Relaxed structures: P63mc InN(10-10) on R-3 CaPtF6(01-12)

3 cells of InN(10-10) on 2 of CaPtF6(01-12), with [0001] along [01-1-1]; the film is strained by +0.9% and −4.6% in the plane and +1.9% along its normal. The learned potential PET-MAD placed the film on the substrate, for up to three pairs of terminations. DFT then relaxed up to 6 Å on each side of the interface, with the rest of the substrate held and the rest of the film rigid, and the same atoms of each slab alone.

The strained slab of P63mc InN(10-10) alone (48 In and 48 N atoms), relaxed in r2SCAN+rVV10:
96
Lattice="0 5.7775 0 -10.1351 0 0 0 0 38.4" pbc="T T F"
N -9.327 0.022 7.685
N -5.948 0.022 7.685
N -2.57 0.022 7.685
In -9.327 2.026 8.008
In -5.949 2.026 8.008
In -2.571 2.026 8.008
In -7.638 5.118 8.724
In -4.259 5.118 8.724
In -0.881 5.118 8.724
N -7.638 2.975 8.838
N -4.26 2.975 8.838
N -0.881 2.975 8.838
N -7.638 0.064 10.823
N -4.26 0.064 10.823
N -0.881 0.064 10.823
In -7.638 2.212 10.902
In -4.26 2.212 10.902
In -0.881 2.212 10.902
In -9.327 5.135 11.92
In -5.949 5.135 11.92
In -2.57 5.135 11.92
N -9.327 2.973 11.954
N -5.949 2.973 11.954
N -2.571 2.973 11.954
N -9.327 0.074 13.958
N -5.948 0.074 13.958
N -2.57 0.074 13.958
In -9.327 2.235 13.972
In -5.948 2.235 13.972
In -2.57 2.235 13.972
N -7.638 2.963 15.071
N -4.259 2.963 15.071
N -0.881 2.963 15.071
In -7.638 5.124 15.057
In -4.259 5.124 15.057
In -0.881 5.124 15.057
N -7.638 0.074 17.082
N -4.259 0.074 17.082
N -0.881 0.074 17.082
In -7.638 2.235 17.096
In -4.259 2.235 17.096
In -0.881 2.235 17.096
N -9.327 2.963 18.194
N -5.949 2.963 18.194
N -2.57 2.963 18.194
In -9.327 5.124 18.18
In -5.948 5.124 18.18
In -2.57 5.124 18.18
N -9.327 0.074 20.205
N -5.948 0.074 20.205
N -2.57 0.074 20.205
In -9.327 2.235 20.219
In -5.948 2.235 20.219
In -2.57 2.235 20.219
N -7.638 2.963 21.318
N -4.259 2.963 21.318
N -0.881 2.963 21.318
In -7.638 5.124 21.304
In -4.259 5.124 21.304
In -0.881 5.124 21.304
N -7.638 0.074 23.329
N -4.259 0.074 23.329
N -0.881 0.074 23.329
In -7.638 2.235 23.343
In -4.259 2.235 23.343
In -0.881 2.235 23.343
N -9.327 2.963 24.441
N -5.949 2.963 24.441
N -2.57 2.963 24.441
In -9.327 5.124 24.427
In -5.948 5.124 24.427
In -2.57 5.124 24.427
N -9.328 0.087 26.448
N -5.95 0.087 26.448
N -2.571 0.087 26.448
In -9.327 2.251 26.478
In -5.949 2.251 26.478
In -2.571 2.251 26.478
In -7.638 5.101 27.486
In -4.26 5.101 27.486
In -0.882 5.101 27.486
N -7.638 2.953 27.582
N -4.26 2.953 27.582
N -0.882 2.953 27.582
N -7.639 0.082 29.565
N -4.261 0.082 29.565
N -0.882 0.082 29.565
In -7.638 2.227 29.678
In -4.259 2.227 29.678
In -0.881 2.227 29.678
In -9.328 4.902 30.364
In -5.949 4.902 30.364
In -2.571 4.902 30.364
N -9.328 2.909 30.713
N -5.95 2.909 30.713
N -2.571 2.909 30.713
